Relaxed structures from a DFT study of Cu on In's site in free-standing monolayer InSe

They can include metastable forms and reference structures, such as a clean host or a free molecule. Learned potentials proposed many of the starting structures, and made any amorphous part.

A slab (CuIn71Se72, charge +1, net moment 1 μB), relaxed in HSE06:
144
Lattice="24.2335 0 0 -12.1167 20.9868 0 0 0 21" pbc="T T F"
Se 0 2.451 7.608
Se -2.063 5.962 7.662
Se 2.063 5.962 7.663
Se 4.139 2.279 7.773
Se 20.095 2.279 7.773
Se 6.091 5.846 7.849
Se 18.142 5.846 7.849
Se 0 9.398 7.801
Se 8.11 2.321 7.885
Se 12.117 2.329 7.897
Se 16.124 2.321 7.885
Se 10.11 5.839 7.895
Se 14.124 5.839 7.895
Se -4.071 9.379 7.856
Se 4.071 9.379 7.857
Se 8.098 9.358 7.907
Se 12.117 9.354 7.929
Se 16.136 9.358 7.907
Se -6.088 12.869 7.937
Se -2.032 12.862 7.889
Se 2.033 12.862 7.889
Se 6.088 12.869 7.938
Se -4.063 16.34 7.945
Se 0 16.334 7.916
Se 4.063 16.34 7.945
Se -6.062 19.81 7.939
Se -2.017 19.813 7.909
Se 2.017 19.813 7.91
Se 6.062 19.81 7.94
Se 10.112 12.866 7.977
Se 14.122 12.866 7.976
Se -8.133 16.388 8.019
Se 8.133 16.388 8.019
Se 12.117 16.378 8.047
Se -10.166 19.907 8.221
Se 10.167 19.907 8.22
In 2.096 3.6 8.762
In 22.138 3.6 8.762
In 0 7.036 8.959
In 6.095 3.516 9.093
In 18.139 3.515 9.093
In -4.062 7.034 9.062
In 4.063 7.034 9.062
In 8.097 7.017 9.138
In 16.137 7.016 9.138
In -2.026 10.517 9.101
In 2.026 10.517 9.102
In 8.096 0 9.163
In 12.117 0.001 9.16
In 16.138 0 9.164
In 4.119 0.054 9.224
In 20.115 0.054 9.225
In 0 0.357 9.16
In 10.111 3.508 9.151
In 14.122 3.508 9.151
In 12.117 7.012 9.163
In 6.078 10.521 9.159
In 10.104 10.513 9.194
In 14.13 10.513 9.194
In 18.156 10.521 9.159
In -8.09 14.021 9.229
In -4.044 14.002 9.182
In 0 13.998 9.154
In 4.044 14.002 9.182
In 8.09 14.021 9.23
In -6.06 17.496 9.236
In -2.019 17.49 9.179
In 2.019 17.49 9.179
In 6.06 17.496 9.237
In 12.117 14.013 9.261
In 10.124 17.479 9.376
In 14.109 17.479 9.376
In 2.179 3.427 11.548
In 22.054 3.427 11.548
Se 0 1.52 11.61
In 0.001 6.929 11.756
In 6.078 3.498 11.899
In 18.155 3.497 11.899
In 4.013 6.935 11.866
In 20.221 6.935 11.866
In 8.079 6.996 11.939
In 16.154 6.996 11.939
In -2.009 10.455 11.899
In 2.009 10.455 11.9
In 10.102 3.502 11.951
In 14.131 3.502 11.951
In 12.117 6.997 11.964
In 6.043 10.459 11.959
In 10.094 10.487 11.995
In 14.139 10.487 11.995
In 18.19 10.46 11.959
In -8.062 13.97 12.03
In -4.026 13.964 11.981
In 0 13.964 11.954
In 4.026 13.964 11.981
In 8.062 13.97 12.031
In -6.041 17.473 12.036
In -2.012 17.474 11.979
In 2.012 17.474 11.979
In 6.041 17.474 12.038
In -8.022 20.975 12.016
In -4.018 20.976 11.964
In 0 20.983 11.959
In 4.018 20.976 11.964
In 8.021 20.974 12.016
In 12.117 13.988 12.065
In 10.085 17.462 12.165
In 14.148 17.463 12.165
Cu 12.117 20.496 12.9
Se -1.949 5.636 12.991
Se 1.949 5.636 12.992
Se 3.975 2.38 13.128
Se 20.259 2.38 13.128
Se 0 9.208 13.099
Se 8.062 2.338 13.191
Se 12.117 2.333 13.209
Se 16.171 2.338 13.192
Se 6.031 5.817 13.152
Se 10.088 5.829 13.207
Se 14.146 5.829 13.207
Se 18.203 5.817 13.152
Se -4 9.244 13.154
Se 4 9.243 13.154
Se 8.062 9.306 13.221
Se 12.117 9.316 13.239
Se 16.172 9.306 13.221
Se -6.029 12.777 13.24
Se -2.004 12.761 13.199
Se 2.004 12.762 13.199
Se 6.029 12.777 13.241
Se 0 16.291 13.224
Se -2.008 19.815 13.225
Se 2.008 19.815 13.225
Se 10.084 12.804 13.28
Se 14.149 12.804 13.28
Se -8.028 16.285 13.328
Se -4.012 16.293 13.251
Se 4.012 16.293 13.251
Se 8.028 16.285 13.328
Se -6.012 19.824 13.27
Se 6.012 19.825 13.271
Se 12.117 16.294 13.392
Se -9.963 19.809 13.38
Se 9.963 19.809 13.38

A slab (CuIn71Se72), relaxed in HSE06:
144
Lattice="24.2335 0 0 -12.1167 20.9868 0 0 0 21" pbc="T T F"
Se 0 2.456 7.622
Se -2.068 5.968 7.57
Se 2.068 5.967 7.572
Se 4.141 2.259 7.718
Se 20.093 2.259 7.714
Se 0 9.407 7.735
Se 8.106 2.316 7.845
Se 12.116 2.327 7.849
Se 16.127 2.316 7.842
Se 6.089 5.838 7.799
Se 10.109 5.835 7.841
Se 14.124 5.835 7.841
Se 18.144 5.839 7.797
Se -4.076 9.389 7.789
Se 4.076 9.389 7.791
Se -2.036 12.876 7.833
Se 2.036 12.876 7.833
Se 8.101 9.36 7.851
Se 12.117 9.355 7.875
Se 16.133 9.36 7.85
Se -6.096 12.882 7.889
Se 6.097 12.882 7.889
Se 10.117 12.878 7.938
Se 14.117 12.878 7.938
Se 0 16.344 7.871
Se -4.075 16.353 7.913
Se 4.075 16.353 7.91
Se -6.087 19.818 7.932
Se -2.023 19.817 7.871
Se 2.023 19.817 7.869
Se 6.087 19.818 7.928
Se -8.153 16.412 8.012
Se 8.153 16.412 8.009
Se 12.118 16.406 8.05
Se -10.203 19.948 8.28
Se 10.204 19.948 8.273
In 2.121 3.618 8.734
In 22.112 3.618 8.73
In 0 7.023 8.872
In 6.071 3.499 9.046
In 18.163 3.498 9.043
In -4.048 7.033 8.988
In 4.048 7.033 8.99
In -2.028 10.522 9.033
In 2.028 10.522 9.033
In 8.083 -0.001 9.132
In 12.117 0 9.115
In 16.151 -0.002 9.129
In 10.106 3.503 9.102
In 14.127 3.503 9.101
In 8.091 7.014 9.08
In 12.117 7.01 9.106
In 16.142 7.013 9.079
In -6.079 10.527 9.098
In 6.08 10.528 9.098
In 10.104 10.519 9.141
In 14.13 10.519 9.141
In -4.049 14.01 9.134
In 0 14.004 9.099
In 4.05 14.01 9.133
In -2.024 17.494 9.138
In 2.024 17.494 9.136
In -8.096 14.037 9.194
In 8.097 14.038 9.193
In 12.117 14.035 9.234
In -6.072 17.507 9.224
In 6.073 17.507 9.22
In 4.108 0.077 9.258
In 20.127 0.076 9.253
In -0.002 0.432 9.285
In 10.135 17.509 9.409
In 14.099 17.508 9.413
In 2.145 3.429 11.503
In 22.088 3.429 11.499
Se 0 1.669 11.685
In 0.001 6.925 11.673
In 18.195 3.472 11.85
In -3.997 6.93 11.792
In 3.996 6.929 11.794
In -2.011 10.456 11.829
In 2.011 10.456 11.83
In 6.037 3.472 11.854
In 10.092 3.495 11.9
In 14.14 3.495 11.899
In 8.069 6.986 11.878
In 12.117 6.99 11.906
In 16.164 6.986 11.877
In 6.039 10.455 11.896
In 10.091 10.483 11.939
In 14.142 10.483 11.939
In 18.194 10.455 11.896
In -4.027 13.966 11.933
In 0 13.966 11.898
In 4.027 13.965 11.931
In -2.015 17.476 11.937
In 2.015 17.476 11.935
In -4.039 20.969 11.931
In 0 20.98 11.913
In 4.039 20.969 11.928
In -8.057 13.968 11.993
In 8.057 13.968 11.991
In 12.117 13.993 12.036
In -6.053 17.476 12.025
In 6.053 17.476 12.021
In 8.105 20.946 12.048
In -8.105 20.946 12.053
In -10.088 17.481 12.204
In 10.089 17.481 12.201
Se -1.943 5.659 12.931
Se 1.943 5.659 12.934
Cu 12.118 20.544 12.881
Se 0 9.21 13.018
Se 8.053 2.342 13.141
Se 16.181 2.342 13.138
Se 3.952 2.395 13.105
Se 20.281 2.394 13.101
Se 6.018 5.815 13.081
Se 10.084 5.827 13.147
Se 14.15 5.827 13.147
Se 18.215 5.814 13.079
Se -3.996 9.241 13.083
Se 3.996 9.241 13.084
Se -2.001 12.758 13.139
Se 2.001 12.758 13.139
Se 12.117 2.335 13.155
Se 8.056 9.298 13.159
Se 12.117 9.307 13.179
Se 16.177 9.298 13.158
Se -6.02 12.761 13.189
Se 6.02 12.761 13.189
Se 10.08 12.787 13.233
Se 14.153 12.787 13.234
Se -4.004 16.286 13.212
Se 0 16.288 13.175
Se 4.005 16.287 13.209
Se -2.008 19.816 13.181
Se 2.009 19.816 13.179
Se 6.014 19.824 13.247
Se -8.01 16.25 13.313
Se 8.01 16.25 13.31
Se -6.013 19.825 13.251
Se 12.117 16.259 13.395
Se -9.979 19.767 13.43
Se 9.981 19.768 13.424

A slab (CuIn71Se72), relaxed in HSE06:
144
Lattice="24.2335 0 0 -12.1167 20.9868 0 0 0 21" pbc="T T F"
Se 4.052 2.339 7.789
Se 8.081 2.33 7.833
Se 12.119 2.335 7.823
Se 16.154 2.332 7.842
Se 20.18 2.341 7.799
Se -2.019 5.833 7.811
Se 2.014 5.833 7.804
Se 6.059 5.833 7.831
Se 10.101 5.831 7.828
Se 14.137 5.832 7.836
Se 18.174 5.834 7.846
Se -4.043 9.329 7.831
Se -0.002 9.318 7.832
Se 4.04 9.33 7.817
Se 8.082 9.328 7.823
Se 12.119 9.328 7.837
Se 16.154 9.327 7.836
Se -6.059 12.822 7.833
Se -2.021 12.825 7.82
Se 2.019 12.826 7.814
Se 6.06 12.825 7.821
Se 10.097 12.824 7.844
Se -8.073 16.321 7.814
Se -4.048 16.326 7.836
Se 0 16.323 7.815
Se 4.048 16.328 7.831
Se 8.074 16.324 7.81
Se 12.117 16.305 7.8
Se -6.056 19.813 7.806
Se -2.017 19.821 7.82
Se 2.019 19.822 7.821
Se 6.058 19.817 7.809
Se 14.14 12.823 7.85
Se -0.001 2.272 8.165
Se -10.148 19.848 8.162
Se 10.148 19.849 8.165
In 12.117 0.003 9.075
In 4.143 0.062 9.134
In 20.091 0.063 9.142
In 6.059 3.498 9.078
In 10.102 3.499 9.081
In 14.132 3.499 9.088
In 18.175 3.498 9.092
In 2.126 3.556 9.136
In 22.108 3.556 9.144
In -4.032 7 9.088
In 0 6.984 9.087
In 4.032 7.001 9.073
In 8.082 6.999 9.081
In 12.117 6.996 9.09
In 16.152 6.999 9.096
In -2.02 10.495 9.079
In 2.021 10.496 9.071
In 6.061 10.492 9.074
In 10.096 10.489 9.09
In 14.137 10.488 9.098
In 18.173 10.492 9.09
In -8.069 13.995 9.093
In -4.037 13.989 9.082
In 0 13.991 9.07
In 4.038 13.989 9.073
In 8.07 13.995 9.084
In 12.117 13.991 9.096
In 10.1 17.368 9.143
In 14.134 17.367 9.143
In -6.068 17.494 9.091
In -2.017 17.489 9.074
In 2.017 17.489 9.073
In 6.068 17.495 9.089
In -4.038 20.978 9.076
In 4.038 20.978 9.082
In -12.115 20.985 9.453
In 4.102 0.04 11.911
In 12.117 0.002 11.874
In 20.133 0.04 11.919
In 2.082 3.53 11.913
In 6.054 3.496 11.884
In 10.101 3.499 11.879
In 14.132 3.499 11.886
In 18.179 3.496 11.898
In 22.151 3.531 11.921
In -4.031 7.001 11.892
In 0 6.986 11.892
In 4.031 7.001 11.876
In 8.081 6.999 11.879
In 12.117 6.996 11.891
In 16.152 6.999 11.894
In -2.021 10.497 11.877
In 2.021 10.497 11.869
In 6.06 10.492 11.873
In 10.096 10.489 11.888
In 14.137 10.489 11.896
In 18.173 10.493 11.889
In -8.069 13.996 11.896
In -4.037 13.988 11.88
In 0 13.991 11.87
In 4.037 13.988 11.871
In 8.069 13.996 11.887
In 12.117 13.996 11.902
In 10.1 17.417 11.92
In 14.133 17.415 11.92
In -6.067 17.494 11.896
In -2.016 17.489 11.873
In 2.016 17.489 11.871
In 6.067 17.494 11.893
In -4.039 20.977 11.88
In 4.038 20.977 11.885
Cu -0.001 0.005 12.201
Se 0.001 2.272 12.846
Se -10.152 19.855 12.832
Se 10.152 19.854 12.838
Se 8.083 2.329 13.123
Se 12.115 2.329 13.137
Se 16.148 2.327 13.132
Se 6.057 5.836 13.122
Se 10.095 5.828 13.137
Se 14.134 5.828 13.145
Se 18.176 5.836 13.137
Se -4.037 9.335 13.139
Se 0.002 9.332 13.122
Se 4.04 9.334 13.125
Se 8.074 9.327 13.137
Se 12.114 9.326 13.147
Se -6.05 12.822 13.141
Se -2.014 12.828 13.131
Se 2.017 12.826 13.125
Se 6.051 12.82 13.129
Se 10.089 12.822 13.135
Se 14.142 12.823 13.141
Se -4.034 16.323 13.125
Se 0.001 16.32 13.126
Se 4.034 16.321 13.121
Se -2.013 19.819 13.128
Se 2.011 19.817 13.129
Se 4.067 2.348 13.199
Se 20.168 2.347 13.208
Se -2.021 5.859 13.176
Se 2.026 5.859 13.167
Se 16.157 9.328 13.15
Se -8.054 16.308 13.179
Se 8.054 16.306 13.175
Se 12.116 16.294 13.211
Se -6.032 19.812 13.171
Se 6.031 19.81 13.174

A slab (CuIn71Se72, charge -1, net moment 1 μB), relaxed in r2SCAN+rVV10:
144
Lattice="24.0428 0 0 -12.0214 20.8217 0 0 0 21" pbc="T T F"
Se 4.005 2.313 7.809
Se 8.011 2.312 7.825
Se 12.022 2.315 7.815
Se 16.033 2.312 7.825
Se 20.04 2.314 7.809
Se -1.997 5.78 7.813
Se 1.999 5.78 7.813
Se 6.007 5.783 7.826
Se 10.017 5.784 7.816
Se 14.027 5.784 7.816
Se 18.038 5.783 7.825
Se 0.001 9.247 7.829
Se -4.006 9.253 7.82
Se 4.007 9.253 7.821
Se 8.015 9.255 7.816
Se 12.022 9.257 7.816
Se 16.029 9.255 7.816
Se -6.011 12.726 7.82
Se -2.002 12.725 7.819
Se 2.005 12.725 7.819
Se 6.013 12.726 7.82
Se 10.018 12.73 7.826
Se 14.026 12.73 7.825
Se -8.014 16.201 7.812
Se -4.012 16.198 7.828
Se 0.001 16.195 7.818
Se 4.014 16.199 7.829
Se 8.016 16.201 7.812
Se 12.022 16.198 7.808
Se -6.015 19.663 7.811
Se -2.004 19.666 7.82
Se 2.006 19.666 7.82
Se 6.017 19.664 7.812
Se 0.001 2.229 8.008
Se -10.089 19.708 8.005
Se 10.092 19.708 8.005
In 4.021 0.013 9.13
In 12.022 0 9.091
In 20.023 0.014 9.13
In 2.022 3.475 9.132
In 5.991 3.46 9.097
In 10.015 3.468 9.091
In 14.029 3.468 9.091
In 18.053 3.46 9.097
In 22.023 3.476 9.133
In -3.991 6.933 9.097
In 0.001 6.923 9.105
In 3.993 6.933 9.097
In 8.01 6.94 9.092
In 12.022 6.942 9.089
In 16.034 6.94 9.091
In -6.009 10.412 9.092
In -2.003 10.409 9.095
In 2.004 10.409 9.095
In 6.011 10.411 9.092
In 10.017 10.416 9.092
In 14.027 10.416 9.092
In -8.013 13.898 9.096
In -4.008 13.882 9.095
In 0.001 13.882 9.093
In 4.01 13.883 9.095
In 8.014 13.898 9.096
In 12.022 13.905 9.097
In 10.023 17.335 9.129
In 14.021 17.335 9.129
In -6.026 17.361 9.102
In -2.004 17.353 9.094
In 2.006 17.353 9.095
In 6.028 17.361 9.104
In -4.02 20.814 9.095
In 4.022 20.814 9.096
In 0.001 0 9.564
In 3.989 0.004 11.906
In 12.022 0 11.875
In 20.057 0.005 11.906
In 1.995 3.451 11.908
In 5.989 3.458 11.884
In 10.015 3.468 11.874
In 14.029 3.467 11.875
In 18.055 3.458 11.883
In 22.048 3.45 11.909
In -3.989 6.932 11.883
In 0.001 6.92 11.895
In 3.991 6.932 11.883
In 8.01 6.939 11.875
In 12.022 6.941 11.873
In 16.034 6.94 11.875
In -6.01 10.412 11.875
In -2.003 10.41 11.879
In 2.004 10.41 11.879
In 6.011 10.412 11.876
In 10.017 10.416 11.875
In 14.027 10.417 11.875
In -8.013 13.901 11.882
In -4.008 13.882 11.879
In 0.001 13.882 11.878
In 4.01 13.882 11.879
In 8.015 13.901 11.883
In 12.022 13.908 11.883
In -6.028 17.362 11.892
In -2.004 17.353 11.878
In 2.006 17.353 11.879
In 6.03 17.362 11.893
In 10.032 17.37 11.905
In 14.012 17.368 11.905
In -4.022 20.812 11.882
In 4.024 20.812 11.882
Cu 0.001 0 12.162
Se 0.001 2.233 13.027
Se -10.087 19.706 13.021
Se 10.089 19.707 13.022
Se 8.016 2.313 13.146
Se 12.022 2.315 13.149
Se 16.028 2.313 13.146
Se 6.011 5.785 13.147
Se 10.019 5.784 13.148
Se 14.026 5.784 13.147
Se 18.033 5.786 13.147
Se 0.001 9.256 13.149
Se 12.022 9.254 13.148
Se 16.028 9.254 13.149
Se 10.018 12.725 13.147
Se 14.027 12.725 13.147
Se -4.006 16.195 13.148
Se 4.008 16.195 13.148
Se -2 19.667 13.15
Se 4.017 2.318 13.192
Se 20.026 2.319 13.192
Se -2.005 5.793 13.179
Se 2.007 5.793 13.179
Se -4.009 9.256 13.151
Se 4.01 9.256 13.151
Se 8.016 9.254 13.15
Se -6.01 12.722 13.151
Se -2.002 12.726 13.153
Se 2.004 12.725 13.153
Se 6.011 12.722 13.151
Se -8.008 16.19 13.177
Se 0.001 16.195 13.152
Se 8.01 16.19 13.177
Se 12.022 16.186 13.191
Se -6.001 19.663 13.177
Se 2.001 19.667 13.15
Se 6.003 19.663 13.177

A slab (CuIn71Se72, charge -1, net moment 1 μB), relaxed in HSE06:
144
Lattice="24.2335 0 0 -12.1167 20.9868 0 0 0 21" pbc="T T F"
Se 4.037 2.331 7.829
Se 8.075 2.33 7.846
Se 12.116 2.332 7.838
Se 16.158 2.33 7.841
Se 20.197 2.331 7.823
Se -2.015 5.829 7.828
Se 2.016 5.829 7.83
Se 6.055 5.829 7.846
Se 10.096 5.829 7.84
Se 14.137 5.829 7.838
Se 18.178 5.829 7.841
Se -4.038 9.328 7.839
Se 0 9.323 7.848
Se 4.038 9.327 7.842
Se 8.078 9.327 7.839
Se 12.116 9.329 7.839
Se 16.156 9.328 7.837
Se -6.058 12.826 7.841
Se -2.019 12.826 7.842
Se 2.019 12.825 7.842
Se 6.058 12.825 7.841
Se 10.096 12.828 7.843
Se 14.138 12.829 7.843
Se -8.075 16.326 7.831
Se 0 16.323 7.842
Se 4.042 16.325 7.848
Se 8.076 16.326 7.827
Se 12.118 16.325 7.824
Se -6.06 19.818 7.832
Se -2.02 19.821 7.842
Se 2.019 19.821 7.84
Se 6.06 19.818 7.826
Se -4.042 16.326 7.85
Se 0.001 2.264 8.001
Se -10.154 19.855 8.004
Se 10.157 19.855 7.999
In 4.056 0.013 9.129
In 12.117 0 9.092
In 20.179 0.012 9.121
In 2.037 3.506 9.127
In 6.039 3.487 9.096
In 10.094 3.495 9.093
In 14.14 3.494 9.09
In 18.194 3.487 9.09
In 22.196 3.505 9.123
In -4.026 6.988 9.091
In 0 6.979 9.1
In 4.025 6.988 9.096
In 8.073 6.994 9.094
In 12.117 6.996 9.091
In 16.161 6.994 9.09
In -6.057 10.493 9.091
In -2.019 10.491 9.095
In 2.019 10.491 9.096
In 6.058 10.494 9.094
In 10.096 10.499 9.092
In 14.137 10.498 9.091
In -8.077 14.006 9.094
In -4.04 13.992 9.097
In 0 13.991 9.096
In 4.041 13.992 9.096
In 8.077 14.006 9.093
In 12.117 14.014 9.092
In -6.071 17.497 9.103
In -2.021 17.491 9.097
In 2.021 17.49 9.095
In 6.073 17.497 9.097
In 10.1 17.469 9.121
In 14.134 17.469 9.126
In -4.051 20.98 9.097
In 4.052 20.979 9.091
In 0 -0.001 9.497
In 4.018 -0.002 11.92
In 12.117 -0.001 11.891
In 20.217 -0.002 11.912
In -2.007 3.479 11.914
In 2.006 3.479 11.918
In 6.036 3.485 11.897
In 10.093 3.494 11.891
In 14.14 3.494 11.888
In 18.197 3.485 11.89
In -4.024 6.988 11.891
In 0 6.979 11.904
In 4.024 6.988 11.896
In 8.073 6.994 11.892
In 12.116 6.996 11.89
In 16.16 6.994 11.888
In -6.057 10.494 11.889
In -2.02 10.492 11.893
In 2.02 10.492 11.895
In 6.057 10.494 11.892
In 10.096 10.498 11.89
In 14.137 10.498 11.889
In -8.077 14.008 11.895
In -4.04 13.992 11.895
In 0 13.992 11.896
In 4.04 13.992 11.895
In 8.076 14.008 11.893
In 12.117 14.016 11.892
In -10.106 17.51 11.917
In -6.073 17.498 11.907
In -2.02 17.49 11.896
In 2.02 17.49 11.894
In 6.072 17.498 11.901
In 10.106 17.51 11.912
In -4.053 20.977 11.897
In 4.053 20.977 11.892
Cu 0.001 -0.001 12.179
Se -0.001 2.27 13.025
Se -10.151 19.852 13.026
Se 10.15 19.852 13.021
Se 8.078 2.331 13.14
Se 12.117 2.333 13.142
Se 16.156 2.331 13.135
Se 6.057 5.831 13.14
Se 10.097 5.83 13.142
Se 14.137 5.83 13.14
Se 18.176 5.83 13.135
Se -4.041 9.329 13.142
Se 0 9.329 13.142
Se 4.041 9.329 13.145
Se 8.079 9.328 13.144
Se 12.117 9.328 13.141
Se 16.155 9.327 13.141
Se -6.058 12.822 13.143
Se -2.019 12.825 13.148
Se 2.019 12.826 13.148
Se 6.058 12.823 13.144
Se 10.096 12.826 13.137
Se 14.137 12.826 13.137
Se -4.037 16.322 13.144
Se 0 16.323 13.148
Se 4.038 16.323 13.141
Se -2.016 19.822 13.145
Se 2.017 19.823 13.142
Se 4.046 2.337 13.177
Se 20.186 2.336 13.171
Se -2.023 5.841 13.162
Se 2.022 5.841 13.165
Se -8.07 16.315 13.166
Se 8.069 16.316 13.161
Se 12.116 16.314 13.172
Se -6.047 19.818 13.168
Se 6.047 19.818 13.161

A slab (CuIn71Se72, charge -2), relaxed in r2SCAN+rVV10:
144
Lattice="24.0428 0 0 -12.0214 20.8217 0 0 0 21" pbc="T T F"
Se 0 2.246 7.829
Se 3.991 2.304 7.833
Se 8.006 2.312 7.826
Se 12.021 2.314 7.826
Se 16.035 2.312 7.826
Se 20.051 2.304 7.831
Se -2 5.768 7.831
Se 2 5.769 7.831
Se 6.005 5.779 7.827
Se 10.015 5.783 7.827
Se 14.026 5.783 7.825
Se 18.036 5.778 7.825
Se -4.007 9.249 7.828
Se 0 9.248 7.829
Se 4.007 9.248 7.83
Se 8.014 9.254 7.828
Se 12.02 9.256 7.827
Se 16.027 9.254 7.827
Se -6.016 12.727 7.829
Se -2.005 12.723 7.829
Se 2.005 12.723 7.829
Se 6.015 12.727 7.83
Se 10.02 12.732 7.828
Se 14.022 12.732 7.827
Se -8.027 16.205 7.833
Se -4.013 16.198 7.829
Se 0 16.196 7.829
Se 4.012 16.197 7.83
Se 8.025 16.204 7.833
Se 12.021 16.213 7.833
Se -10.076 19.698 7.829
Se -6.026 19.669 7.832
Se -2.009 19.667 7.829
Se 2.008 19.667 7.828
Se 6.025 19.669 7.831
Se 10.075 19.698 7.83
In -1.942 3.417 9.112
In 1.941 3.418 9.113
In 5.975 3.45 9.1
In 18.068 3.45 9.098
In 10.006 3.462 9.098
In 14.036 3.462 9.097
In -3.989 6.92 9.102
In 0 6.916 9.107
In 3.987 6.92 9.104
In 8.001 6.935 9.099
In 12.021 6.941 9.097
In 16.041 6.934 9.097
In -6.007 10.413 9.099
In -2.002 10.403 9.1
In 2.001 10.403 9.101
In 6.007 10.413 9.101
In 10.016 10.425 9.1
In 14.025 10.425 9.098
In -8.023 13.907 9.104
In -4.013 13.887 9.1
In 0 13.881 9.1
In 4.012 13.886 9.101
In 8.021 13.908 9.105
In 12.021 13.922 9.102
In -10.033 17.432 9.114
In -6.032 17.363 9.107
In -2.012 17.353 9.1
In 2.011 17.353 9.1
In 6.031 17.363 9.108
In 10.031 17.431 9.114
In -8.092 20.793 9.113
In -4.035 20.815 9.103
In 0 20.817 9.099
In 4.034 20.815 9.102
In 8.09 20.794 9.113
In 0 0 9.544
In -1.91 3.377 11.902
In 1.909 3.377 11.903
In 5.97 3.447 11.882
In 18.073 3.446 11.88
In 10.005 3.461 11.881
In 14.037 3.462 11.88
In -3.983 6.914 11.886
In 0 6.909 11.894
In 3.982 6.914 11.888
In 8 6.934 11.882
In 12.021 6.94 11.881
In 16.042 6.934 11.88
In -6.007 10.413 11.882
In -2.002 10.402 11.885
In 2.001 10.402 11.886
In 6.006 10.413 11.884
In 10.016 10.426 11.883
In 14.026 10.426 11.882
In -8.024 13.915 11.888
In -4.014 13.888 11.885
In -0.001 13.881 11.885
In 4.013 13.887 11.886
In 8.023 13.916 11.889
In 12.021 13.929 11.884
In -6.038 17.367 11.895
In -2.013 17.354 11.885
In 2.012 17.354 11.885
In 6.038 17.367 11.895
In -10.052 17.479 11.904
In 10.051 17.478 11.904
In -8.142 20.786 11.903
In -4.043 20.813 11.887
In 0 20.817 11.882
In 4.041 20.813 11.886
In 8.141 20.787 11.903
Cu 0 0.001 12.085
Se 0 2.199 13.174
Se 3.993 2.306 13.157
Se 8.006 2.314 13.154
Se 12.021 2.315 13.151
Se 16.036 2.314 13.152
Se 20.049 2.306 13.157
Se -2.002 5.763 13.156
Se 2 5.762 13.157
Se 6.007 5.776 13.155
Se 10.016 5.782 13.151
Se 14.026 5.783 13.151
Se 18.035 5.776 13.153
Se -4.009 9.248 13.153
Se -0.001 9.249 13.157
Se 4.008 9.248 13.154
Se 8.015 9.253 13.153
Se 12.021 9.255 13.152
Se 16.027 9.253 13.151
Se -6.016 12.726 13.154
Se -2.006 12.723 13.154
Se 2.004 12.723 13.155
Se 6.015 12.726 13.155
Se 10.022 12.73 13.155
Se 14.02 12.73 13.155
Se -8.031 16.207 13.157
Se -4.011 16.197 13.157
Se -0.001 16.196 13.154
Se 4.01 16.197 13.157
Se 8.03 16.207 13.159
Se 12.021 16.21 13.159
Se -10.117 19.722 13.175
Se -6.03 19.673 13.157
Se -2.008 19.669 13.153
Se 2.007 19.669 13.153
Se 6.029 19.673 13.157
Se 10.117 19.722 13.173
